Relaxed crystal structures

Ti2Re3Al (P63/mmc), relaxed in r2SCAN:
{"group": "P6_3/mmc", "cell": {"a": 5.129, "c": 8.338}, "sites": [["Ti", "4f", "1/3", "2/3", 0.0659], ["Al", "2a", 0, 0, 0], ["Re", "6h", 0.8294, 0.6588, 0.25]]}

Ti3AlB4N2 (P63/mmc), relaxed in r2SCAN:
{"group": "P6_3/mmc", "cell": {"a": 2.969, "c": 22.792}, "sites": [["Al", "2a", 0, 0, 0], ["N", "4f", "1/3", "2/3", 0.0495], ["Ti", "4f", "2/3", "1/3", 0.1076], ["B", "4e", 0, 0, 0.1775], ["B", "4f", "1/3", "2/3", 0.1795], ["Ti", "2d", "2/3", "1/3", 0.25]]}

Ti5W4Al2B4C5 (P63/mmc), relaxed in r2SCAN:
{"group": "P6_3/mmc", "cell": {"a": 3.013, "c": 55.223}, "sites": [["C", "2a", 0, 0, 0], ["Ti", "4f", "1/3", "2/3", 0.0228], ["C", "4f", "2/3", "1/3", 0.046], ["W", "4e", 0, 0, 0.0678], ["Al", "4f", "1/3", "2/3", 0.1072], ["W", "4e", 0, 0, 0.1468], ["C", "4f", "2/3", "1/3", 0.168], ["Ti", "4f", "1/3", "2/3", 0.1906], ["B", "4e", 0, 0, 0.2205], ["B", "4f", "2/3", "1/3", 0.2212], ["Ti", "2c", "1/3", "2/3", 0.25]]}

Ti5W4Al2B4C5 (P63/mmc), relaxed in PBEsol:
{"group": "P6_3/mmc", "cell": {"a": 3.003, "c": 54.795}, "sites": [["C", "2a", 0, 0, 0], ["Ti", "4f", "1/3", "2/3", 0.0228], ["C", "4f", "2/3", "1/3", 0.0459], ["W", "4e", 0, 0, 0.0677], ["Al", "4f", "1/3", "2/3", 0.1073], ["W", "4e", 0, 0, 0.1472], ["C", "4f", "2/3", "1/3", 0.1684], ["Ti", "4f", "1/3", "2/3", 0.1909], ["B", "4e", 0, 0, 0.2207], ["B", "4f", "2/3", "1/3", 0.2213], ["Ti", "2c", "1/3", "2/3", 0.25]]}

Ti5Ta3Al2B8C2 (P63/mmc), relaxed in r2SCAN:
{"group": "P6_3/mmc", "cell": {"a": 3.034, "c": 53.801}, "sites": [["Ta", "2a", 0, 0, 0], ["Al", "4f", "1/3", "2/3", 0.0415], ["Ta", "4e", 0, 0, 0.0837], ["C", "4f", "2/3", "1/3", 0.1064], ["Ti", "4f", "1/3", "2/3", 0.1295], ["B", "4e", 0, 0, 0.1601], ["B", "4f", "2/3", "1/3", 0.1607], ["Ti", "4f", "1/3", "2/3", 0.1901], ["B", "4e", 0, 0, 0.2201], ["B", "4f", "2/3", "1/3", 0.2201], ["Ti", "2c", "1/3", "2/3", 0.25]]}

Ti3Ir2AlB4 (P63/mmc), relaxed in r2SCAN:
{"group": "P6_3/mmc", "cell": {"a": 2.962, "c": 29.075}, "sites": [["Ti", "2a", 0, 0, 0], ["B", "4f", "1/3", "2/3", 0.0557], ["B", "4f", "2/3", "1/3", 0.0568], ["Ti", "4e", 0, 0, 0.111], ["Ir", "4f", "1/3", "2/3", 0.1838], ["Al", "2d", "2/3", "1/3", 0.25]]}

Ti3Re2AlB4 (P63/mmc), relaxed in r2SCAN:
{"group": "P6_3/mmc", "cell": {"a": 2.97, "c": 29.435}, "sites": [["Ti", "2a", 0, 0, 0], ["B", "4f", "1/3", "2/3", 0.055], ["B", "4f", "2/3", "1/3", 0.0562], ["Ti", "4e", 0, 0, 0.1116], ["Re", "4f", "1/3", "2/3", 0.1817], ["Al", "2d", "2/3", "1/3", 0.25]]}

Ti5Ta3Al2B4C4 (P63/mmc), relaxed in r2SCAN:
{"group": "P6_3/mmc", "cell": {"a": 3.048, "c": 50.781}, "sites": [["Ta", "2a", 0, 0, 0], ["Al", "4f", "1/3", "2/3", 0.044], ["Ta", "4e", 0, 0, 0.0885], ["C", "4f", "2/3", "1/3", 0.1121], ["Ti", "4f", "1/3", "2/3", 0.1377], ["C", "4e", 0, 0, 0.162], ["Ti", "4f", "2/3", "1/3", 0.1853], ["B", "4e", 0, 0, 0.2188], ["B", "4f", "1/3", "2/3", 0.2181], ["Ti", "2d", "2/3", "1/3", 0.25]]}

Ti5AlB8 (P63/mmc), relaxed in r2SCAN:
{"group": "P6_3/mmc", "cell": {"a": 3.021, "c": 34.585}, "sites": [["Ti", "2a", 0, 0, 0], ["B", "4f", "1/3", "2/3", 0.0466], ["B", "4f", "2/3", "1/3", 0.0467], ["Ti", "4e", 0, 0, 0.0934], ["B", "4f", "1/3", "2/3", 0.1402], ["B", "4f", "2/3", "1/3", 0.1405], ["Ti", "4e", 0, 0, 0.185], ["Al", "2c", "1/3", "2/3", 0.25]]}
